Relaxed structures: Pcca BiGaO3(010) on Pmc21 InGaN2(010) [wurtzite (10-10)]

1 cell of BiGaO3(010) on 3 of InGaN2(010), with [100] along [001]; the film is strained by +1.5% and +0.7% in the plane and −0.7% along its normal. The learned potential PET-MAD placed the film on the substrate, for up to three pairs of terminations. DFT then relaxed up to 6 Å on each side of the interface, with the rest of the substrate held and the rest of the film rigid, and the same atoms of each slab alone.

The interface (16 Bi, 40 Ga, 24 In, 48 N and 48 O atoms), relaxed in r2SCAN+rVV10:
176
Lattice="0 5.4497 0 -10.0234 0 0 0 0 56" pbc="T T F"
N -10.022 3.218 6.785
N -6.681 3.218 6.785
N -3.34 3.218 6.785
In -6.683 5.247 7.011
In -3.342 5.247 7.011
In -0.001 5.247 7.011
Ga -8.351 2.714 7.623
Ga -5.01 2.714 7.623
Ga -1.669 2.714 7.623
N -8.354 0.776 7.825
N -5.013 0.776 7.825
N -1.672 0.776 7.825
N -8.353 3.503 9.477
N -5.012 3.503 9.477
N -1.671 3.503 9.477
Ga -8.353 5.433 9.649
Ga -5.011 5.433 9.649
Ga -1.67 5.433 9.649
N -6.682 0.567 10.501
N -3.341 0.567 10.501
N 0 0.567 10.501
In -6.682 2.741 10.546
In -3.341 2.741 10.546
In 0 2.741 10.546
N -6.682 3.278 12.648
N -3.341 3.278 12.648
N 0 3.278 12.648
In -6.682 5.449 12.582
In -3.341 5.449 12.582
In 0 5.449 12.582
Ga -8.353 2.717 13.557
Ga -5.012 2.717 13.557
Ga -1.671 2.717 13.557
N -8.353 0.774 13.656
N -5.012 0.774 13.656
N -1.671 0.774 13.656
N -8.353 3.499 15.334
N -5.012 3.499 15.334
N -1.671 3.499 15.334
Ga -8.353 5.442 15.432
Ga -5.012 5.442 15.432
Ga -1.671 5.442 15.432
N -6.682 0.553 16.341
N -3.341 0.553 16.341
N 0 0.553 16.341
In -6.682 2.724 16.407
In -3.341 2.724 16.407
In 0 2.724 16.407
In -6.682 5.449 18.431
In -3.341 5.449 18.431
In 0 5.449 18.431
N -6.682 3.278 18.497
N -3.341 3.278 18.497
N 0 3.278 18.497
Ga -8.353 2.717 19.406
Ga -5.012 2.717 19.406
Ga -1.671 2.717 19.406
N -8.353 0.774 19.504
N -5.012 0.774 19.504
N -1.671 0.774 19.504
N -8.353 3.499 21.182
N -5.012 3.499 21.182
N -1.671 3.499 21.182
Ga -8.353 5.442 21.281
Ga -5.012 5.442 21.281
Ga -1.671 5.442 21.281
N -6.682 0.553 22.19
N -3.341 0.553 22.19
N 0 0.553 22.19
In -6.682 2.724 22.256
In -3.341 2.724 22.256
In 0 2.724 22.256
In -3.362 5.441 24.23
N -3.354 3.288 24.339
In -9.991 5.433 24.252
In -6.675 5.446 24.31
N -10.021 3.271 24.359
N -6.672 3.263 24.386
N -1.67 0.798 25.192
N -4.981 0.771 25.34
Ga -8.359 2.689 25.264
Ga -4.972 2.714 25.311
Ga -1.703 2.728 25.252
N -8.363 0.745 25.38
Ga -1.718 0.014 26.912
N -1.725 3.52 27.032
N -8.374 3.433 27.094
N -4.948 3.486 27.121
Ga -4.869 5.449 27.118
Ga -8.398 5.378 27.168
N -6.634 0.478 27.864
N -0.107 0.473 27.937
N -3.216 0.676 28.009
In -6.666 2.575 28.026
In -0.058 2.626 28.038
In -3.301 2.828 28.388
Bi -1.509 0.147 29.789
O -1.192 2.372 29.901
Bi -6.292 5.155 29.933
O -6.769 2.895 30.107
O -3.375 4.061 30.208
O -8.182 0.398 30.326
O -4.9 0.951 31.316
O -0.288 4.487 31.553
Ga -6.049 2.343 31.715
Ga -0.95 2.807 31.702
Ga -3.858 4.84 31.823
Ga -8.843 0.12 31.969
O -9.996 1.502 32.548
O -5.146 3.718 32.571
O -7.202 1.504 32.926
O -2.259 3.372 32.916
O -2.927 0.532 32.993
O -8.001 4.352 33.115
Bi -1.379 5.154 34.185
Bi -3.602 2.373 34.286
Bi -8.628 2.504 34.322
Bi -6.366 5.167 34.26
O -7.956 0.56 35.442
O -1.923 1.607 35.441
O -6.908 3.272 35.419
O -2.973 4.341 35.422
O -4.938 1.083 36.097
O -9.954 3.811 36.094
Ga -6.013 2.443 36.806
Ga -1.001 2.446 36.806
Ga -8.879 5.173 36.807
Ga -3.868 5.17 36.808
O -9.951 1.086 37.519
O -4.941 3.806 37.522
O -2.944 0.559 38.171
O -6.938 1.607 38.17
O -1.901 3.274 38.189
O -7.987 4.344 38.195
Bi -8.558 2.438 39.359
Bi -3.547 2.44 39.357
Bi -6.336 5.174 39.359
Bi -1.325 5.173 39.364
O -7.956 0.56 40.549
O -1.923 1.607 40.548
O -6.908 3.272 40.526
O -2.973 4.341 40.529
O -4.938 1.083 41.204
O -9.954 3.811 41.201
Ga -6.013 2.443 41.913
Ga -1.001 2.446 41.913
Ga -8.879 5.173 41.915
Ga -3.868 5.17 41.915
O -9.951 1.086 42.626
O -4.941 3.806 42.629
O -2.944 0.559 43.278
O -6.938 1.607 43.277
O -1.901 3.274 43.296
O -7.987 4.344 43.302
Bi -8.515 2.436 44.472
Bi -3.495 2.45 44.472
Bi -6.296 5.15 44.458
Bi -1.277 5.19 44.458
O -7.892 0.541 45.669
O -1.867 1.623 45.685
O -6.878 3.265 45.676
O -2.887 4.352 45.657
O -5.053 0.851 46.218
O -0.042 4.037 46.223
Ga -6.008 2.271 46.964
Ga -0.993 2.615 46.971
Ga -3.879 5.101 47.037
Ga -8.891 5.236 47.041
O -9.601 1.487 47.568
O -4.586 3.397 47.558
O -3.332 0.508 48.527
O -6.76 1.785 48.533
O -1.748 3.109 48.536
O -8.348 4.382 48.535
Bi -3.553 2.43 49.205
Bi -8.564 2.459 49.21

The strained slab of Pcca BiGaO3(010) alone (16 Bi, 16 Ga and 48 O atoms), relaxed in r2SCAN+rVV10:
80
Lattice="0 5.4497 0 -10.0234 0 0 0 0 33.6" pbc="T T F"
Bi -6.321 5.167 6.968
Bi -1.3 5.173 6.973
O -8.129 0.378 7.638
O -1.521 1.648 7.635
O -6.539 3.243 7.631
O -3.11 4.509 7.636
O -5.277 0.687 8.597
O -0.266 4.205 8.608
Ga -6.003 2.383 9.126
Ga -0.991 2.507 9.132
Ga -3.868 4.994 9.202
Ga -8.878 5.348 9.211
O -4.844 3.591 9.947
O -9.855 1.301 9.955
O -2.983 0.55 10.466
O -7.018 1.606 10.473
O -2 3.278 10.486
O -7.997 4.342 10.478
Bi -3.583 2.422 11.708
Bi -8.588 2.465 11.709
Bi -6.374 5.177 11.686
Bi -1.371 5.164 11.686
O -7.95 0.559 12.883
O -1.917 1.606 12.882
O -6.902 3.271 12.86
O -2.967 4.34 12.863
O -4.932 1.082 13.537
O -9.948 3.81 13.534
Ga -6.007 2.442 14.246
Ga -0.995 2.445 14.247
Ga -8.873 5.172 14.248
Ga -3.862 5.17 14.248
O -9.945 1.085 14.96
O -4.935 3.805 14.963
O -2.938 0.558 15.612
O -6.932 1.606 15.61
O -1.895 3.273 15.63
O -7.981 4.344 15.635
Bi -8.552 2.438 16.8
Bi -3.541 2.439 16.797
Bi -6.33 5.173 16.8
Bi -1.319 5.173 16.804
O -7.95 0.559 17.99
O -1.917 1.606 17.988
O -6.902 3.271 17.967
O -2.967 4.34 17.97
O -4.932 1.082 18.645
O -9.948 3.81 18.641
Ga -6.007 2.442 19.353
Ga -0.995 2.445 19.354
Ga -8.873 5.172 19.355
Ga -3.862 5.17 19.355
O -9.945 1.085 20.067
O -4.935 3.805 20.07
O -2.938 0.558 20.719
O -6.932 1.606 20.717
O -1.895 3.273 20.737
O -7.981 4.344 20.742
Bi -8.509 2.435 21.913
Bi -3.49 2.449 21.912
Bi -6.291 5.149 21.899
Bi -1.272 5.189 21.899
O -7.886 0.54 23.11
O -1.862 1.622 23.126
O -6.872 3.264 23.116
O -2.881 4.352 23.098
O -5.048 0.85 23.658
O -0.036 4.036 23.663
Ga -6.002 2.271 24.405
Ga -0.987 2.615 24.411
Ga -3.873 5.1 24.477
Ga -8.885 5.235 24.482
O -9.595 1.486 25.009
O -4.58 3.396 24.999
O -3.326 0.508 25.968
O -6.754 1.784 25.974
O -1.742 3.108 25.976
O -8.342 4.381 25.976
Bi -3.547 2.429 26.646
Bi -8.558 2.458 26.651

The interface (16 Bi, 40 Ga, 24 In, 48 N and 48 O atoms), relaxed in r2SCAN+rVV10:
176
Lattice="0 5.4497 0 -10.0234 0 0 0 0 57.6" pbc="T T F"
N -8.353 3.511 7.222
N -5.012 3.511 7.222
N -1.671 3.511 7.222
Ga -8.356 5.277 7.587
Ga -5.015 5.277 7.587
Ga -1.673 5.277 7.587
N -6.685 0.595 8.171
N -3.344 0.595 8.171
N -0.003 0.595 8.171
In -6.681 2.744 8.169
In -3.34 2.744 8.169
In 0.001 2.744 8.169
N -6.684 3.261 10.333
N -3.343 3.261 10.333
N -0.002 3.261 10.333
In -6.685 5.421 10.322
In -3.344 5.421 10.322
In -0.003 5.421 10.322
Ga -8.354 2.728 11.235
Ga -5.013 2.728 11.235
Ga -1.671 2.728 11.235
N -8.355 0.78 11.345
N -5.014 0.78 11.345
N -1.673 0.78 11.345
N -8.353 3.499 13.024
N -5.012 3.499 13.024
N -1.671 3.499 13.024
Ga -8.353 5.442 13.122
Ga -5.012 5.442 13.122
Ga -1.671 5.442 13.122
N -6.682 0.553 14.031
N -3.341 0.553 14.031
N 0 0.553 14.031
In -6.682 2.724 14.097
In -3.341 2.724 14.097
In 0 2.724 14.097
In -6.682 5.449 16.121
In -3.341 5.449 16.121
In 0 5.449 16.121
N -6.682 3.278 16.187
N -3.341 3.278 16.187
N 0 3.278 16.187
Ga -8.353 2.717 17.096
Ga -5.012 2.717 17.096
Ga -1.671 2.717 17.096
N -8.353 0.774 17.194
N -5.012 0.774 17.194
N -1.671 0.774 17.194
N -8.353 3.499 18.872
N -5.012 3.499 18.872
N -1.671 3.499 18.872
Ga -8.353 5.442 18.971
Ga -5.012 5.442 18.971
Ga -1.671 5.442 18.971
N -6.682 0.553 19.88
N -3.341 0.553 19.88
N 0 0.553 19.88
In -6.682 2.724 19.946
In -3.341 2.724 19.946
In 0 2.724 19.946
N -6.682 3.278 22.035
N -3.341 3.278 22.035
N 0 3.278 22.035
In -6.682 5.449 21.969
In -3.341 5.449 21.969
In 0 5.449 21.969
Ga -8.353 2.717 22.944
Ga -5.012 2.717 22.944
Ga -1.671 2.717 22.944
N -8.353 0.774 23.043
N -5.012 0.774 23.043
N -1.671 0.774 23.043
N -8.319 3.493 24.739
N -5 3.49 24.744
N -1.706 3.491 24.737
Ga -8.313 5.444 24.806
Ga -5.007 5.443 24.828
Ga -1.698 5.439 24.794
N -0.003 0.565 25.586
N -6.663 0.539 25.731
N -3.336 0.543 25.729
In -0.003 2.711 25.727
In -6.651 2.7 25.837
In -3.359 2.707 25.863
In -0.009 0.012 27.628
In -3.28 5.425 27.836
N -0.016 3.326 27.876
In -6.678 5.437 27.874
N -6.644 3.29 27.991
N -3.351 3.272 28.037
Ga -8.36 2.593 28.506
N -8.404 0.791 28.649
Ga -1.643 2.575 28.638
N -4.972 0.749 28.798
N -1.593 0.747 28.803
Ga -5.036 2.623 28.992
Bi -10.015 0.004 30.742
O -5.141 3.049 30.834
Bi -4.683 5.348 30.895
O -0.144 2.047 31.218
O -6.582 0.493 31.403
O -1.734 4.602 31.508
O -3.523 1.254 32.338
O -8.888 4.491 32.469
Ga -4.67 2.621 32.67
Ga -9.679 2.821 32.796
Ga -7.477 0.197 32.937
Ga -2.474 5.284 32.988
O -3.838 4.079 33.468
O -8.536 1.586 33.611
O -5.724 1.827 34
O -1.554 0.799 34.244
O -0.717 3.549 34.157
O -6.651 4.599 34.221
Bi -4.997 5.392 35.34
Bi -2.197 2.632 35.424
Bi -7.213 2.695 35.353
Bi -9.971 5.363 35.355
O -5.519 3.519 36.531
O -1.583 4.588 36.533
O -6.566 0.806 36.553
O -0.533 1.854 36.552
O -3.549 1.33 37.208
O -8.564 4.058 37.205
Ga -9.635 2.692 37.917
Ga -4.623 2.69 37.917
Ga -7.489 5.42 37.919
Ga -2.478 5.417 37.919
O -8.561 1.333 38.63
O -3.551 4.053 38.633
O -1.554 0.806 39.282
O -5.548 1.854 39.281
O -0.511 3.521 39.3
O -6.598 4.591 39.306
Bi -7.169 2.685 40.471
Bi -2.157 2.687 40.468
Bi -9.959 5.42 40.475
Bi -4.947 5.421 40.471
O -5.519 3.519 41.638
O -1.583 4.588 41.64
O -6.566 0.806 41.661
O -0.533 1.854 41.659
O -3.549 1.33 42.315
O -8.564 4.058 42.312
Ga -9.635 2.692 43.024
Ga -4.623 2.69 43.024
Ga -7.489 5.42 43.026
Ga -2.478 5.417 43.026
O -8.561 1.333 43.737
O -3.551 4.053 43.74
O -1.554 0.806 44.389
O -5.548 1.854 44.388
O -0.511 3.521 44.407
O -6.598 4.591 44.413
Bi -7.125 2.682 45.584
Bi -2.106 2.696 45.583
Bi -9.911 5.436 45.569
Bi -4.907 5.397 45.569
O -6.502 0.788 46.781
O -0.478 1.87 46.797
O -5.488 3.512 46.787
O -1.497 4.599 46.769
O -3.664 1.098 47.329
O -8.676 4.284 47.334
Ga -4.618 2.518 48.075
Ga -9.627 2.862 48.082
Ga -2.49 5.347 48.148
Ga -7.501 0.033 48.153
O -8.211 1.734 48.679
O -3.196 3.644 48.67
O -1.943 0.755 49.639
O -5.371 2.032 49.644
O -0.359 3.356 49.647
O -6.958 4.629 49.647
Bi -7.174 2.705 50.322
Bi -2.163 2.677 50.317
